Relaxed structures: NaAgC2

In NaAgC2, a fraction x of the Ag atoms was replaced by Au. Every composition used one cell of 12 atoms with 3 of these sites, and the atoms and the lattice relaxed.

NaAgC2 (P4/mmm), relaxed in PBEsol (our DFT code):
{"group": "P4/mmm", "cell": {"a": 3.714, "c": 5.27}, "sites": [["Ag", "1d", 0.5, 0.5, 0.5], ["C", "2h", 0.5, 0.5, 0.1182], ["Na", "1a", 0, 0, 0]]}

NaAgC2 (P4/mmm), relaxed in LDA (GPAW):
{"group": "P4/mmm", "cell": {"a": 3.613, "c": 5.211}, "sites": [["Ag", "1d", 0.5, 0.5, 0.5], ["C", "2h", 0.5, 0.5, 0.1189], ["Na", "1a", 0, 0, 0]]}

NaAgC2 (P4/mmm), relaxed in r2SCAN+rVV10 (our DFT code):
{"group": "P4/mmm", "cell": {"a": 3.675, "c": 5.303}, "sites": [["Ag", "1d", 0.5, 0.5, 0.5], ["C", "2h", 0.5, 0.5, 0.1168], ["Na", "1a", 0, 0, 0]]}

NaAgC2 (started in P4/mmm), relaxed in HSEsol (our DFT code):
{"group": "C2/m", "cell": {"a": 5.265, "b": 5.265, "c": 5.283, "beta": 90.02}, "sites": [["Ag", "2d", 0, 0.5, 0.5], ["C", "4i", 0, 0.5, 0.8832], ["Na", "2a", 0, 0, 0]]}

Na3Ag2AuC6 (C2/m), relaxed in LDA (GPAW):
{"group": "C2/m", "cell": {"a": 11.588, "b": 5.102, "c": 7.287, "beta": 109.46}, "sites": [["Ag", "4i", 0.1641, 0.5, 0.3273], ["Au", "2a", 0, 0, 0], ["C", "4i", 0.0388, 0.5, 0.4586], ["C", "4i", 0.1269, 0, 0.8743], ["C", "4i", 0.2071, 0, 0.7966], ["Na", "2c", 0, 0, 0.5], ["Na", "4i", 0.1671, 0.5, 0.831]]}

Na3Ag2AuC6 (C2/m), relaxed in r2SCAN+rVV10 (our DFT code):
{"group": "C2/m", "cell": {"a": 11.743, "b": 5.191, "c": 7.4, "beta": 109.24}, "sites": [["Ag", "4i", 0.1664, 0.5, 0.3295], ["Au", "2a", 0, 0, 0], ["C", "4i", 0.039, 0.5, 0.4604], ["C", "4i", 0.1257, 0, 0.8754], ["C", "4i", 0.2043, 0, 0.7976], ["Na", "2c", 0, 0, 0.5], ["Na", "4i", 0.1658, 0.5, 0.8325]]}

Na3Ag2AuC6 (C2/m), relaxed in HSEsol (our DFT code):
{"group": "C2/m", "cell": {"a": 11.741, "b": 5.26, "c": 7.439, "beta": 108.36}, "sites": [["Ag", "4i", 0.1661, 0, 0.8291], ["Au", "2d", 0, 0.5, 0.5], ["C", "4i", 0.0388, 0, 0.9601], ["C", "4i", 0.1259, 0.5, 0.3754], ["C", "4i", 0.2044, 0.5, 0.2976], ["Na", "2b", 0, 0.5, 0], ["Na", "4i", 0.1656, 0, 0.3324]]}

Na3AgAu2C6 (C2/m), relaxed in HSE06 (our DFT code):
{"group": "C2/m", "cell": {"a": 11.789, "b": 5.354, "c": 7.499, "beta": 107.42}, "sites": [["Ag", "2a", 0, 0, 0], ["Au", "4i", 0.1652, 0.5, 0.3341], ["C", "4i", 0.039, 0.5, 0.4604], ["C", "4i", 0.1296, 0, 0.8695], ["C", "4i", 0.2083, 0, 0.7916], ["Na", "2c", 0, 0, 0.5], ["Na", "4i", 0.1685, 0.5, 0.8335]]}

Na3AgAu2C6 (C2/m), relaxed in PBEsol (our DFT code):
{"group": "C2/m", "cell": {"a": 11.674, "b": 5.249, "c": 7.4, "beta": 108.11}, "sites": [["Ag", "2a", 0, 0, 0], ["Au", "4i", 0.1659, 0.5, 0.3345], ["C", "4i", 0.0398, 0.5, 0.4601], ["C", "4i", 0.1283, 0, 0.8708], ["C", "4i", 0.208, 0, 0.7913], ["Na", "2c", 0, 0, 0.5], ["Na", "4i", 0.1679, 0.5, 0.8336]]}

Na3AgAu2C6 (C2/m), relaxed in r2SCAN+rVV10 (our DFT code):
{"group": "C2/m", "cell": {"a": 11.684, "b": 5.191, "c": 7.371, "beta": 108.88}, "sites": [["Ag", "2d", 0, 0.5, 0.5], ["Au", "4i", 0.1651, 0, 0.8337], ["C", "4i", 0.0391, 0, 0.96], ["C", "4i", 0.1292, 0.5, 0.3699], ["C", "4i", 0.2084, 0.5, 0.2917], ["Na", "2b", 0, 0.5, 0], ["Na", "4i", 0.1681, 0, 0.3333]]}

Na3AgAu2C6 (C2/m), relaxed in MS-PBEl (VASP):
{"group": "C2/m", "cell": {"a": 11.745, "b": 5.417, "c": 7.586, "beta": 106.75}, "sites": [["Ag", "2a", 0, 0, 0], ["Au", "4i", 0.1649, 0.5, 0.3334], ["C", "4i", 0.0394, 0.5, 0.4599], ["C", "4i", 0.1292, 0, 0.8702], ["C", "4i", 0.209, 0, 0.7918], ["Na", "2c", 0, 0, 0.5], ["Na", "4i", 0.167, 0.5, 0.8337]]}

Na3AgAu2C6 (C2/m), relaxed in HSEsol (our DFT code):
{"group": "C2/m", "cell": {"a": 11.684, "b": 5.26, "c": 7.413, "beta": 108.02}, "sites": [["Ag", "2a", 0, 0, 0], ["Au", "4i", 0.1658, 0.5, 0.3349], ["C", "4i", 0.0393, 0.5, 0.4605], ["C", "4i", 0.1291, 0, 0.87], ["C", "4i", 0.2079, 0, 0.7912], ["Na", "2c", 0, 0, 0.5], ["Na", "4i", 0.1681, 0.5, 0.8337]]}

NaAuC2 (P4/mmm), relaxed in HSE06 (our DFT code):
{"group": "P4/mmm", "cell": {"a": 3.794, "c": 5.209}, "sites": [["Au", "1d", 0.5, 0.5, 0.5], ["C", "2h", 0.5, 0.5, 0.1185], ["Na", "1a", 0, 0, 0]]}

NaAuC2 (started in P4/mmm), relaxed in LDA (GPAW):
{"group": "C2/m", "cell": {"a": 5.098, "b": 5.098, "c": 5.184, "beta": 90.02}, "sites": [["Au", "2d", 0, 0.5, 0.5], ["C", "4i", 0, 0.5, 0.1194], ["Na", "2a", 0, 0, 0]]}

NaAuC2 (started in P4/mmm), relaxed in r2SCAN+rVV10 (our DFT code):
{"group": "C2/m", "cell": {"a": 5.195, "b": 5.195, "c": 5.196, "beta": 90.01}, "sites": [["Au", "2d", 0, 0.5, 0.5], ["C", "4i", 0, 0.5, 0.1191], ["Na", "2a", 0, 0, 0]]}

NaAuC2 (started in P4/mmm), relaxed in HSEsol (our DFT code):
{"group": "C2/m", "cell": {"a": 5.265, "b": 5.265, "c": 5.182, "beta": 90.04}, "sites": [["Au", "2d", 0, 0.5, 0.5], ["C", "4i", 0, 0.5, 0.881], ["Na", "2a", 0, 0, 0]]}
